Relaxed structures from a DFT study of these cases:
- Sn on Ga's site with added H near the interface of amorphous Al2O3 on amorphous InGaZnO4
- Sn on Ga's site near the interface of amorphous Al2O3 on amorphous InGaZnO4

They can include metastable forms and reference structures, such as a clean host or a free molecule. Learned potentials proposed many of the starting structures, and made any amorphous part.

A periodic cell (Al52Ga19HIn20O158SnZn20, charge +2), relaxed in r2SCAN:
271
Lattice="11 0 0 0 11 0 0 0 25.6374" pbc="T T T"
O 7.578 9.477 0.213
O 0.287 9.91 0.233
Ga 8.296 3.753 0.315
In 2.588 3.933 0.488
O 5.684 7.168 0.617
Zn 6.979 0.257 0.691
Zn 3.574 0.525 0.679
In 9.415 9.086 1.049
Ga 5.699 5.29 1.063
O 8.97 5.328 1.088
In 3.573 7.497 1.091
O 1.392 7.715 1.15
O 5.882 3.227 1.154
In 10.955 6.134 1.188
O 3.847 5.364 1.333
O 3.114 2.19 1.639
O 9.095 2.654 1.593
Zn 10.998 2.887 1.634
O 3.343 9.809 1.605
O 0.43 0.964 1.735
Zn 1.465 9.645 1.84
O 0.937 4.461 2.187
O 5.822 0.29 2.344
O 8.779 10.623 2.43
O 9.631 7.548 2.538
Ga 5.779 2.124 2.555
O 6.393 5.567 2.851
Zn 8.44 5.822 2.938
Ga 10.355 0.315 3.063
O 4.299 7.695 3.093
Ga 2.842 2.026 3.433
Zn 8.845 2.891 3.488
O 0.379 9.735 3.484
In 4.266 9.884 3.493
O 1.022 6.705 3.713
O 7.146 2.113 3.806
O 4.589 2.705 3.879
Zn 4.962 4.718 3.936
Ga 1.328 4.864 3.979
Ga 10.721 7.99 3.972
In 7.363 10.933 4.104
O 2.923 0.379 4.198
O 9.352 4.561 4.244
Zn 2.845 7.123 4.237
In 6.032 7.331 4.29
O 1.635 3.003 4.365
O 10.094 1.479 4.465
O 6.015 9.401 4.476
O 3.194 5.201 4.583
O 7.929 6.911 4.994
Zn 1.577 10.208 5.007
O 2.921 8.836 5.105
O 8.757 10.064 5.441
Ga 5.733 2.453 5.465
O 6.156 4.269 5.511
Zn 0.128 2.944 5.651
O 10.662 8.144 5.781
O 6.626 0.942 5.936
O 0.843 4.897 5.911
In 8.267 4.998 5.937
O 5.068 6.83 6.13
In 9.746 0.553 6.444
In 2.797 4.064 6.398
O 4.17 2.358 6.589
In 8.661 8.253 6.563
Zn 0.271 6.526 6.719
O 0.805 10.762 6.705
In 3.832 8.271 6.891
Zn 2.747 0.938 7.022
O 9.738 2.622 7.03
O 1.514 2.525 7.167
Zn 5.642 5.352 7.32
O 4.169 10.389 7.263
O 9.381 6.313 7.372
O 1.723 7.663 7.601
In 6.334 10.85 7.629
O 7.422 4.403 7.769
O 7.025 8.859 7.757
Ga 0.776 9.273 7.825
O 8.421 0.415 8.12
O 4.001 4.505 8.096
In 8.079 2.542 8.495
Ga 4.395 2.675 8.551
O 10.084 9.044 8.584
O 6.059 1.829 8.681
In 0.242 3.055 8.764
Zn 8.541 5.498 8.982
O 4.161 8.3 8.995
O 3.304 1.142 9.069
Ga 3.827 10.205 9.137
O 5.923 6.072 9.24
O 1.92 9.767 9.282
In 6.259 8.101 9.514
O 10.92 1.168 9.606
O 9.435 3.818 9.63
Zn 2.214 7.629 9.588
O 5.595 10.329 9.926
In 9.347 10.923 9.948
O 1.675 3.908 9.997
Zn 1.629 0.523 10.068
Ga 9.95 7.891 10.085
Ga 4.609 5.249 10.219
O 8.265 7.067 10.18
O 4.53 3.368 10.402
O 0.453 6.93 10.376
Zn 6.11 1.353 10.608
O 8.061 1.506 10.573
O 3.167 6.376 10.733
Ga 2.841 3.016 11.18
O 9.744 9.364 11.25
In 1.182 5.34 11.595
O 2.226 1.369 11.675
In 9.243 2.826 11.669
O 3.28 9.228 11.725
Zn 7.485 6.137 11.808
O 5.423 5.918 11.961
Ga 4.181 7.428 11.993
Zn 4.864 10.304 11.955
O 5.802 8.547 12.222
O 5.324 1.081 12.331
O 10.983 3.666 12.255
O 8.083 4.445 12.371
O 2.804 4.226 12.543
O 10.143 1.04 12.728
Ga 0.968 1.26 12.997
Ga 9.876 8.97 13.031
O 8.427 7.661 13.116
Ga 2.3 9.097 13.314
Zn 4.38 4.778 13.395
O 0.552 8.293 13.433
O 3.216 7.326 13.521
O 0.529 5.641 13.635
Ga 5.98 1.867 13.829
O 7.816 2.117 13.866
O 1.557 10.747 13.88
O 5.86 3.72 14.022
Al 0.055 4.005 14.041
Al 7.725 4.006 14.043
Sn 6.803 8.356 13.953
O 0.9 2.461 14.353
O 9.366 9.946 14.499
O 6.655 10.293 14.479
H 7.623 10.465 14.48
Al 0.598 6.998 14.668
In 9.468 1.155 14.792
O 9.426 3.859 14.825
O 7.386 5.612 14.977
O 3.087 9.206 15.115
O 4.084 5.653 15.327
Al 3.57 7.47 15.339
O 5.594 7.578 15.329
O 5.386 1.428 15.55
O 10.15 7.32 15.625
Al 1.936 10.441 15.633
O 3.041 3.381 15.81
O 1.922 6.758 15.761
Al 5.763 5.633 15.857
Al 8.624 6.477 15.988
Al 9.729 9.068 16.046
Al 1.389 2.51 16.094
O 0.65 4.267 16.06
Al 2.421 5.03 16.078
O 8.008 8.243 16.146
O 2.226 0.99 16.318
O 0.391 9.735 16.328
Al 6.295 0.144 16.381
O 8.11 0.248 16.375
Al 4.557 2.772 16.444
O 10.534 1.904 16.511
Al 9.853 3.642 16.655
O 5.738 4.081 16.802
O 5.481 9.692 16.914
Al 6.421 8.15 17.009
O 8.142 2.896 17.156
O 8.941 5.203 17.167
O 3.914 7.61 17.325
O 6.638 6.342 17.379
Al 7.294 4.36 17.613
O 2.676 10.144 17.689
Al 8.098 1.298 17.798
O 2.509 5.184 17.852
Al 4.096 9.249 17.897
O 4.188 1.994 17.957
Al 0.922 9.601 18.046
O 1.52 2.583 18.081
O 6.45 0.783 18.212
Al 2.599 1.044 18.162
Al 2.666 6.844 18.365
O 10.32 3.542 18.509
O 1.33 7.968 18.538
O 10.123 9.116 18.518
Al 10.909 1.829 18.72
Al 1.161 4.303 18.675
O 6.779 8.429 18.738
O 0.84 0.206 18.842
O 9.336 0.911 18.932
O 0.14 5.759 18.911
Al 9.482 5.05 19.245
Al 7.216 6.713 19.186
O 7.495 4.732 19.331
Al 10.683 7.448 19.283
Al 5.134 1.512 19.392
O 8.949 6.826 19.352
O 4.532 9.241 19.662
Al 9.471 10.31 19.677
O 3.356 0.822 19.874
Al 6.349 9.732 19.924
O 3.405 6.708 19.977
O 5.918 6.335 20.341
O 6.006 2.77 20.423
O 1.87 4.222 20.366
O 0.468 1.908 20.487
O 7.979 10.094 20.491
Al 0.961 0.178 20.736
O 5.685 0.302 20.673
Al 6.138 4.578 20.8
Al 4.794 7.665 20.801
O 2.034 9.721 20.834
Al 3.715 10.404 20.924
O 9.784 4.695 20.961
O 0.1 7.471 21.01
Al 2.93 5.438 21.096
O 10.427 10.36 21.108
Al 1.307 2.99 21.517
O 6.208 8.7 21.48
O 4.374 4.533 21.628
Al 6.629 1.621 21.783
Al 0.054 5.776 21.837
Al 1.646 8.154 21.792
O 3.593 8.256 22.028
O 1.818 6.272 22.183
Al 7.612 9.574 22.16
O 8.282 2.323 22.25
O 7.188 4.837 22.291
Al 8.874 4.186 22.402
O 1.025 0.433 22.541
O 2.702 2.434 22.51
O 0.453 3.981 22.66
O 3.918 10.94 22.692
O 6.956 0.066 22.942
Al 4.159 3.335 22.915
Al 10.617 10.229 22.898
O 9.072 9.064 23.016
O 5.622 2.356 23.093
O 9.777 5.928 23.104
Al 2.501 0.826 23.297
O 0.768 8.839 23.29
O 5.028 6.438 23.516
Al 6.578 5.757 23.693
Al 4.141 7.9 23.651
Al 5.358 10.823 23.742
Al 9.281 7.446 23.789
Al 8.748 1.743 23.88
O 10.021 0.532 24.189
O 9.329 3.538 24.211
O 7.571 7.167 24.184
O 5.358 9.118 24.245
Al 0.114 3.942 24.351
O 4.088 3.468 24.677
O 2.831 8.029 24.782
O 2.181 0.512 24.958
Al 5.736 2.63 25.004
Al 1.048 8.379 25.028
O 6.702 4.605 25.074
O 5.211 0.804 25.222
O 7.517 1.937 25.163
O 1.008 5.156 25.231
O 10.272 7.652 25.247
Al 6.56 8.224 25.202
O 0.62 2.574 25.343
Al 0.474 0.74 25.5

A periodic cell (Al52Ga19HIn20O158SnZn20, charge +2), relaxed in r2SCAN:
271
Lattice="11 0 0 0 11 0 0 0 25.6374" pbc="T T T"
O 7.575 9.487 0.223
O 0.274 9.915 0.228
Ga 8.3 3.757 0.311
In 2.579 3.955 0.505
O 5.69 7.187 0.636
Zn 6.963 0.264 0.693
Zn 3.549 0.55 0.679
In 9.413 9.091 1.045
Ga 5.696 5.307 1.068
O 8.97 5.335 1.087
In 3.572 7.518 1.088
O 1.39 7.725 1.139
O 5.857 3.24 1.171
In 10.952 6.142 1.165
O 3.843 5.387 1.341
O 9.094 2.667 1.603
Zn 0 2.895 1.637
O 3.338 9.837 1.617
O 0.416 0.968 1.735
O 3.095 2.205 1.658
Zn 1.46 9.658 1.828
O 0.939 4.477 2.185
O 5.833 0.303 2.368
O 8.785 10.619 2.446
O 9.648 7.551 2.53
Ga 5.788 2.137 2.571
O 6.399 5.578 2.856
Zn 8.45 5.827 2.938
Ga 10.358 0.317 3.074
O 4.3 7.719 3.092
Ga 2.848 2.036 3.453
Zn 8.86 2.9 3.495
O 0.398 9.745 3.49
In 4.266 9.903 3.505
O 1.053 6.72 3.72
O 7.155 2.135 3.824
O 4.597 2.713 3.899
Zn 4.975 4.725 3.939
Ga 1.343 4.882 3.98
Ga 10.742 7.995 3.957
In 7.366 10.945 4.108
O 2.931 0.399 4.243
O 9.38 4.57 4.247
Zn 2.872 7.136 4.262
In 6.039 7.346 4.275
O 1.639 3.026 4.371
O 10.112 1.489 4.475
O 6.017 9.413 4.49
O 3.212 5.21 4.593
O 7.936 6.913 4.978
Zn 1.58 10.202 5.029
O 2.939 8.849 5.128
O 8.767 10.085 5.443
Ga 5.756 2.473 5.478
O 6.175 4.291 5.519
Zn 0.151 2.965 5.659
O 10.668 8.156 5.763
O 6.63 0.952 5.945
O 0.869 4.925 5.932
In 8.297 5.012 5.938
O 5.069 6.85 6.118
In 9.769 0.564 6.446
In 2.819 4.096 6.417
In 8.67 8.259 6.532
O 4.199 2.406 6.621
Zn 0.295 6.566 6.719
O 0.83 10.78 6.737
In 3.876 8.31 6.91
Zn 2.792 0.96 7.023
O 9.769 2.638 7.04
O 1.551 2.545 7.182
Zn 5.683 5.387 7.299
O 4.182 10.418 7.285
O 9.402 6.336 7.372
O 1.741 7.712 7.623
In 6.373 10.854 7.638
O 7.058 8.858 7.742
O 7.454 4.413 7.768
Ga 0.825 9.33 7.897
O 8.454 0.436 8.124
O 4.034 4.552 8.128
In 8.102 2.558 8.513
Ga 4.428 2.694 8.58
O 10.128 9.088 8.633
O 6.09 1.86 8.694
In 0.246 3.058 8.755
Zn 8.56 5.517 8.981
O 4.202 8.334 9.026
O 3.345 1.159 9.097
O 5.962 6.123 9.204
Ga 3.892 10.237 9.176
O 1.975 9.784 9.368
In 6.322 8.147 9.543
O 10.959 1.179 9.617
Zn 2.241 7.638 9.579
O 9.452 3.828 9.652
O 5.696 10.344 9.866
In 9.393 10.924 9.946
O 1.664 3.928 10.008
Zn 1.677 0.571 10.091
Ga 4.595 5.283 10.096
Ga 9.973 7.922 10.115
O 8.303 7.09 10.182
O 4.513 3.42 10.41
O 0.472 6.951 10.39
Zn 6.146 1.239 10.581
O 8.093 1.481 10.588
O 3.206 6.426 10.724
Ga 2.848 3.066 11.205
O 9.823 9.392 11.29
In 1.08 5.315 11.555
O 2.219 1.429 11.707
In 9.229 2.811 11.707
Zn 7.504 6.17 11.8
O 5.458 5.893 11.896
Ga 4.309 7.456 11.907
O 3.446 9.235 11.905
O 5.961 8.456 12.128
O 5.281 1.165 12.28
O 10.952 3.691 12.301
O 8.115 4.482 12.367
Zn 5.073 10.279 12.352
O 2.811 4.328 12.546
O 10.154 1.038 12.781
Ga 0.967 1.296 13.035
O 8.534 7.647 13.113
Ga 9.933 8.983 13.07
Zn 4.511 4.717 13.234
Ga 2.262 9.173 13.307
H 2.763 6.34 13.402
O 3.275 7.163 13.481
O 0.607 8.268 13.489
Ga 6 1.955 13.74
O 0.613 5.659 13.672
O 7.836 2.16 13.807
O 1.567 10.78 13.912
O 5.916 3.785 14.048
Al 7.795 4.053 14.043
Sn 6.958 8.413 13.977
Al 0.092 4.021 14.094
O 6.324 10.256 14.165
O 1.032 2.537 14.331
O 9.432 9.874 14.582
In 9.348 1.031 14.795
O 9.451 3.854 14.847
Al 0.571 6.987 14.763
O 7.436 5.624 14.972
O 3.12 9.152 15.023
O 5.63 7.573 15.269
O 5.369 1.442 15.439
O 4.114 5.658 15.374
Al 3.651 7.463 15.42
Al 2.003 10.416 15.657
Al 5.811 5.602 15.823
O 1.976 6.762 15.755
O 10.145 7.249 15.76
Al 6.225 10.946 15.805
O 3.087 3.374 15.858
Al 1.423 2.502 16.081
O 0.683 4.263 16.08
Al 2.472 5.019 16.103
Al 8.564 6.453 16.114
O 8.001 8.27 16.108
Al 9.785 9.014 16.154
O 7.905 0.223 16.292
O 2.277 0.987 16.304
O 0.476 9.667 16.31
O 10.547 1.859 16.431
Al 4.597 2.735 16.447
Al 9.829 3.548 16.661
O 5.763 4.067 16.803
O 5.489 9.726 16.82
Al 6.418 8.173 16.98
O 8.083 2.747 17.234
O 8.899 5.082 17.19
O 6.708 6.375 17.329
O 3.966 7.647 17.333
O 2.714 10.122 17.627
Al 7.291 4.234 17.665
Al 7.926 1.115 17.82
O 2.533 5.197 17.872
Al 4.168 9.301 17.901
O 4.295 1.912 17.954
Al 0.971 9.579 18.027
O 1.538 2.561 18.061
Al 2.635 1.042 18.151
Al 2.712 6.858 18.372
O 10.107 9.085 18.398
O 10.317 3.485 18.494
O 1.346 7.95 18.53
O 6.481 0.499 18.632
Al 1.163 4.286 18.647
Al 10.899 1.776 18.681
O 6.769 8.47 18.707
O 0.876 0.178 18.811
O 9.347 0.803 18.789
O 0.117 5.725 18.845
Al 9.467 5.019 19.212
Al 7.208 6.746 19.162
Al 10.693 7.408 19.232
O 7.472 4.725 19.345
O 8.948 6.818 19.274
Al 5.116 1.481 19.492
O 4.557 9.314 19.647
Al 9.479 10.263 19.638
Al 6.385 9.935 19.812
O 3.332 0.834 19.885
O 3.432 6.739 19.977
O 5.928 6.359 20.329
O 1.861 4.235 20.353
O 0.464 1.889 20.451
O 5.993 2.778 20.452
O 8.002 10.151 20.508
Al 0.993 0.166 20.711
Al 6.136 4.598 20.808
Al 4.844 7.734 20.778
O 2.072 9.724 20.832
O 5.573 0.324 20.879
O 9.774 4.705 20.936
O 0.112 7.457 20.958
O 10.471 10.306 21.046
Al 3.758 10.43 20.98
Al 2.938 5.457 21.082
O 6.22 8.748 21.445
Al 1.29 2.986 21.491
O 4.369 4.549 21.634
Al 6.605 1.643 21.834
Al 0.053 5.779 21.816
Al 1.659 8.159 21.77
O 3.621 8.267 22.018
Al 7.592 9.604 22.148
O 1.818 6.281 22.169
O 8.268 2.338 22.253
O 7.186 4.854 22.297
Al 8.873 4.196 22.395
O 1.005 0.441 22.519
O 2.685 2.446 22.505
O 0.429 3.975 22.639
O 3.871 10.932 22.769
Al 4.137 3.355 22.929
Al 10.609 10.225 22.861
O 6.981 0.092 23.004
O 9.066 9.074 22.989
O 5.607 2.388 23.129
O 9.776 5.943 23.079
Al 2.464 0.843 23.311
O 0.762 8.837 23.266
O 5.025 6.441 23.555
Al 4.148 7.913 23.647
Al 6.578 5.764 23.705
Al 9.279 7.46 23.77
Al 5.35 10.835 23.762
Al 8.72 1.732 23.877
O 10.008 0.532 24.173
O 9.317 3.549 24.206
O 7.577 7.171 24.192
O 5.366 9.125 24.249
Al 0.105 3.939 24.338
O 4.061 3.479 24.693
O 2.831 8.051 24.775
O 2.147 0.531 24.97
Al 5.72 2.651 25.025
Al 1.045 8.391 25.012
O 6.693 4.612 25.088
O 5.204 0.817 25.247
O 7.51 1.957 25.181
O 1.002 5.155 25.215
O 10.27 7.66 25.23
Al 6.563 8.23 25.205
O 0.59 2.579 25.343
Al 0.441 0.747 25.5

A periodic cell (Al52Ga19HIn20O158SnZn20, charge +2), relaxed in r2SCAN:
271
Lattice="11 0 0 0 11 0 0 0 25.6374" pbc="T T T"
O 7.545 9.498 0.2
O 0.271 9.935 0.219
Ga 8.289 3.737 0.282
In 2.555 3.946 0.5
O 5.672 7.2 0.645
Zn 6.964 0.273 0.719
Zn 3.558 0.558 0.694
Ga 5.665 5.303 1.021
O 8.959 5.323 1.02
In 9.397 9.139 0.978
In 10.936 6.145 1.104
In 3.554 7.523 1.083
O 1.38 7.747 1.139
O 5.83 3.25 1.15
O 3.818 5.391 1.322
O 9.079 2.664 1.588
Zn 10.979 2.906 1.644
O 0.397 0.979 1.743
O 3.098 2.199 1.69
O 3.294 9.912 1.707
Zn 1.427 9.692 1.834
O 0.924 4.497 2.139
O 5.799 0.332 2.375
O 9.585 7.552 2.411
O 8.735 10.655 2.392
Ga 5.72 2.163 2.552
O 6.358 5.589 2.804
Zn 8.395 5.835 2.841
Ga 10.31 0.327 3.067
O 4.218 7.76 3.089
Ga 2.81 2.034 3.475
Zn 8.839 2.921 3.474
O 0.333 9.747 3.456
In 4.103 9.943 3.629
O 0.998 6.709 3.677
O 7.108 2.203 3.793
Ga 10.668 7.965 3.814
O 4.562 2.737 3.907
Zn 4.949 4.741 3.89
Ga 1.287 4.89 3.952
In 7.28 10.974 4.049
O 9.39 4.62 4.158
Zn 2.813 7.118 4.233
In 5.971 7.378 4.192
O 1.556 3.054 4.291
O 2.848 0.489 4.481
O 10.059 1.512 4.455
O 3.18 5.21 4.538
O 5.915 9.45 4.508
O 7.895 6.959 4.804
O 2.788 8.836 5.116
Zn 1.149 9.805 5.297
O 8.723 10.15 5.342
Ga 5.825 2.546 5.435
O 6.195 4.372 5.467
Zn 0.162 2.944 5.613
O 10.659 8.24 5.61
In 8.291 5.07 5.83
O 6.688 1.013 5.921
O 0.895 4.995 5.973
O 5.019 6.888 6.06
In 8.571 8.314 6.313
In 9.64 0.644 6.441
In 2.863 4.176 6.398
Zn 2.957 1.006 6.477
O 4.285 2.51 6.595
Zn 0.309 6.694 6.675
In 3.845 8.377 6.847
O 0.537 10.718 6.874
O 9.755 2.765 6.958
O 1.634 2.538 7.056
O 4.131 10.508 7.129
O 9.374 6.498 7.159
Zn 5.688 5.489 7.297
O 7.064 8.91 7.644
In 6.427 10.943 7.636
O 7.478 4.577 7.713
O 1.554 7.882 7.71
O 4.042 4.622 8.116
O 8.484 0.539 8.179
Ga 0.679 9.468 8.229
In 8.126 2.718 8.422
Ga 4.479 2.711 8.57
In 0.379 3.254 8.584
O 6.154 1.929 8.663
Zn 8.632 5.767 8.794
O 4.131 8.403 8.903
Ga 3.838 10.362 8.997
O 3.393 1.26 9.15
O 5.947 6.234 9.225
O 10.185 9.307 9.328
O 9.701 4.227 9.421
O 10.986 1.467 9.531
In 6.304 8.298 9.481
O 2.013 9.942 9.471
Zn 2.273 7.776 9.614
O 5.605 10.421 9.635
Zn 1.662 0.808 9.944
In 9.461 0.215 10.128
O 1.662 3.97 10.125
Ga 4.57 5.336 10.052
O 8.338 7.067 10.169
O 8.215 2.062 10.449
O 4.523 3.49 10.367
O 0.541 7.052 10.519
Zn 6.471 1.073 10.564
Ga 9.938 7.901 10.555
O 3.243 6.531 10.75
O 7.773 10.562 11.129
Ga 2.934 3.089 11.208
In 9.395 3.444 11.336
Zn 7.241 6.098 11.54
In 1.43 5.515 11.616
O 6.314 8.153 11.734
O 2.441 1.364 11.762
O 5.367 5.749 11.876
O 3.581 9.278 11.874
Zn 3.993 0.084 11.979
O 10.707 0.078 11.98
Ga 4.506 7.477 11.968
O 5.411 1.233 12.195
O 9.399 8.532 12.28
O 0.047 3.035 12.398
O 8.284 4.757 12.442
O 2.797 4.211 12.658
Sn 7.616 9.42 12.657
Ga 0.892 1.265 12.819
Ga 10.794 9.623 13.122
Zn 4.453 4.816 13.396
O 0.329 5.421 13.434
O 0.885 8.117 13.352
Ga 2.584 8.921 13.397
O 3.612 7.273 13.533
Ga 6.109 1.942 13.692
O 7.966 2.073 13.735
O 1.508 10.563 13.833
O 6.012 3.756 13.946
Al 7.838 4.058 14.02
Al 0.06 3.776 14.103
O 6.517 9.885 14.182
O 0.558 2.002 14.472
Al 0.596 6.78 14.492
O 9.556 10.043 14.481
H 5.968 8.109 14.722
O 9.428 3.714 14.925
In 9.373 1.168 15.031
O 7.486 5.582 15.011
O 3.156 9.12 15.177
O 5.437 1.318 15.343
O 4.188 5.553 15.374
O 10.162 7.194 15.411
Al 3.666 7.361 15.4
O 5.665 7.53 15.444
O 1.979 6.572 15.517
Al 1.947 10.313 15.67
Al 6.307 10.796 15.703
O 3.11 3.227 15.751
O 0.768 4.125 15.837
Al 5.876 5.586 15.869
Al 9.811 8.933 15.902
Al 2.513 4.898 16.017
Al 1.402 2.387 16.118
Al 8.658 6.441 16.056
O 7.914 0.231 16.318
O 2.246 0.883 16.295
Al 4.643 2.621 16.39
O 8.226 8.205 16.354
O 0.418 9.595 16.355
O 10.539 1.851 16.691
Al 9.774 3.525 16.771
O 5.796 3.984 16.767
O 5.56 9.673 16.832
Al 6.582 8.168 17.022
O 8.953 5.107 17.202
O 8.094 2.751 17.308
O 3.887 7.564 17.31
O 6.696 6.305 17.401
Al 7.289 4.272 17.685
O 2.702 10.067 17.684
O 2.477 5.141 17.787
Al 4.171 9.22 17.848
Al 7.905 1.095 17.879
O 4.306 1.821 17.905
O 1.579 2.546 18.045
Al 0.941 9.531 18.106
Al 2.631 0.965 18.16
Al 2.692 6.783 18.375
O 10.362 3.51 18.541
O 1.352 7.884 18.535
O 6.478 0.464 18.674
Al 10.892 1.751 18.666
Al 1.195 4.247 18.712
O 10.209 9.069 18.665
O 0.887 0.179 18.822
O 6.793 8.431 18.766
O 9.324 0.793 18.854
O 0.166 5.708 18.959
Al 7.234 6.715 19.211
Al 9.5 5.014 19.286
Al 10.708 7.407 19.326
O 7.501 4.692 19.38
O 8.97 6.78 19.358
Al 5.1 1.441 19.487
O 4.557 9.274 19.626
Al 9.471 10.267 19.727
Al 6.375 9.905 19.837
O 3.337 0.817 19.89
O 3.448 6.675 19.964
O 0.478 1.898 20.445
O 5.972 2.75 20.447
O 1.934 4.19 20.372
O 5.937 6.328 20.356
O 7.979 10.144 20.558
Al 0.982 0.177 20.736
Al 6.137 4.567 20.817
Al 4.843 7.71 20.757
O 2.046 9.719 20.843
O 5.553 0.293 20.9
O 9.791 4.664 20.995
Al 3.749 10.396 20.977
Al 2.961 5.439 21.116
O 0.105 7.444 21.05
O 10.446 10.375 21.131
Al 1.321 2.957 21.509
O 6.205 8.723 21.471
O 4.394 4.539 21.667
Al 6.589 1.612 21.826
Al 1.655 8.156 21.797
Al 0.073 5.75 21.87
O 3.614 8.254 21.999
O 8.247 2.315 22.247
O 1.844 6.269 22.192
Al 7.579 9.58 22.182
O 7.182 4.834 22.306
Al 8.85 4.157 22.411
O 1.012 0.47 22.548
O 2.716 2.418 22.509
O 0.494 3.973 22.653
O 3.864 10.897 22.781
Al 4.144 3.338 22.939
Al 10.613 10.242 22.904
O 6.987 0.085 23.029
O 9.065 9.065 23.017
O 5.604 2.359 23.135
O 9.789 5.908 23.13
Al 2.481 0.832 23.329
O 0.783 8.866 23.285
O 5.014 6.445 23.579
Al 4.144 7.921 23.635
Al 6.568 5.763 23.694
Al 9.276 7.442 23.769
Al 5.348 10.832 23.768
Al 8.69 1.697 23.867
O 9.999 0.533 24.199
O 9.321 3.51 24.186
O 7.57 7.164 24.191
O 5.36 9.123 24.243
Al 0.1 3.943 24.331
O 4.052 3.465 24.7
O 2.839 8.081 24.782
O 2.154 0.542 24.992
Al 5.709 2.637 25.021
Al 1.05 8.412 25.017
O 6.679 4.606 25.069
O 7.497 1.957 25.181
O 1.006 5.171 25.184
O 10.278 7.676 25.214
Al 6.547 8.224 25.198
O 5.199 0.809 25.256
O 0.605 2.598 25.354
Al 0.445 0.769 25.508
